Relaxed structures: P63/mmc Sr(0001) on Fd-3m C(111)

1 cell of Sr(0001) on 3 of C(111), with [2-1-10] along [1-21]; the film is strained by +1.9% and +1.9% in the plane and −0.8% along its normal. The learned potential PET-MAD placed the film on the substrate, for up to three pairs of terminations. DFT then relaxed up to 6 Å on each side of the interface, with the rest of the substrate held and the rest of the film rigid, and the same atoms of each slab alone.

The interface (C42H3Sr4), relaxed in r2SCAN+rVV10:
49
Lattice="0 4.3586 0 -3.7747 -2.1793 0 0 0 40.32" pbc="T T F"
H -3.773 0.726 6.778
H -1.257 0.726 6.778
H -2.515 2.905 6.778
C -3.774 0.726 7.878
C -1.258 0.726 7.878
C -2.516 2.905 7.878
C -3.774 -0.727 8.362
C -2.516 1.452 8.362
C -1.258 3.632 8.362
C -2.516 1.452 9.904
C 0 1.452 9.904
C -1.258 3.632 9.904
C -2.516 0 10.417
C -3.774 2.179 10.417
C -1.258 2.179 10.417
C -2.516 0 11.954
C 0 0 11.954
C -1.258 2.179 11.954
C -2.516 -1.453 12.468
C -1.258 0.726 12.468
C 0 2.906 12.468
C -2.516 -1.453 14.009
C -1.258 0.726 14.009
C 0 2.906 14.009
C -1.258 -0.726 14.523
C -2.516 1.453 14.523
C 0 1.453 14.523
C -1.258 -0.726 16.064
C -2.516 1.453 16.064
C 0 1.453 16.064
C -2.516 0 16.577
C 0 0 16.577
C -1.258 2.179 16.577
C -2.516 0 18.128
C 0 0 18.132
C -1.258 2.179 18.132
C -2.516 -1.446 18.621
C -3.769 0.723 18.62
C -1.264 0.723 18.621
C -2.516 -1.45 20.244
C -3.773 0.725 20.246
C -1.26 0.725 20.243
C -0.011 1.447 20.64
C -2.516 1.465 20.636
C -1.248 3.627 20.641
Sr -2.518 0.007 22.711
Sr -3.751 -2.164 26.443
Sr -2.493 0.009 29.921
Sr -3.749 -2.16 33.347

The strained slab of P63/mmc Sr(0001) alone (Sr4), relaxed in r2SCAN+rVV10:
4
Lattice="0 4.3586 0 -3.7747 -2.1793 0 0 0 24" pbc="T T F"
Sr -2.472 0.033 6.832
Sr -3.734 -2.149 10.256
Sr -2.476 0.02 13.742
Sr -3.731 -2.149 17.169
